Relaxed point defects in Ga2SeTe (R3m)

Each is one defect in a periodic cell, named by the atoms that it adds and removes. Nearby atoms may have rearranged, and its site needn't be the most stable one. Unless it was free, the lattice is the bulk crystal's, which may come from another functional.

Ga in place of one Se atom (Ga25Se11Te12, charge +3), relaxed in r2SCAN+rVV10:
48
Lattice="-7.8424 2.2639 -8.2105 -1.9606 -7.9237 -8.2105 -9.8031 1.132 8.2105" pbc="T T T"
Ga -9.809 -5.66 -14.078
Te -9.817 -3.437 -12.658
Ga -9.996 -5.606 -10.584
Se -5.846 -5.637 -9.257
Se -11.751 -2.297 -9.243
Se -7.816 -2.251 -9.245
Ga -15.742 -4.526 -8.164
Ga -13.754 -1.157 -8.176
Ga -9.805 -1.119 -8.167
Ga -11.874 -4.527 -8.145
Ga -7.47 -4.322 -7.985
Ga -11.736 -4.579 -5.684
Ga -15.685 -4.492 -5.714
Ga -3.984 -4.495 -5.695
Ga -9.79 -1.187 -5.726
Ga -13.72 -1.125 -5.744
Ga -5.893 -1.142 -5.701
Ga -7.877 -4.55 -5.585
Te -9.787 1.145 -4.469
Te -13.739 -5.662 -4.409
Te -11.77 -2.282 -4.444
Te -7.845 -2.254 -4.364
Te -15.661 -2.249 -4.391
Te -3.934 -2.249 -4.365
Te -13.711 1.115 -4.394
Te -5.942 1.169 -4.408
Te -9.816 -5.665 -4.303
Te -5.886 -5.658 -4.332
Se -11.773 -4.52 -1.088
Se -2.014 -1.149 -1.084
Se -15.69 2.266 -1.105
Se -7.871 -4.537 -1.038
Se -13.717 -1.129 -1.02
Se -9.81 -1.147 -1.023
Se -5.907 -1.106 -1.035
Se -11.808 2.246 -1.036
Ga -9.838 -3.452 0.053
Ga -13.661 -3.383 0.068
Ga -11.771 -0.003 0.08
Ga -3.922 0.008 0.059
Ga -15.64 0.066 0.054
Ga -7.875 -0.249 0.175
Ga -9.763 -3.387 2.501
Ga -11.782 -0.009 2.507
Ga -3.966 0.055 2.499
Ga -7.853 0.025 2.607
Te -9.828 -1.149 3.836
Ga -9.828 1.118 8.143
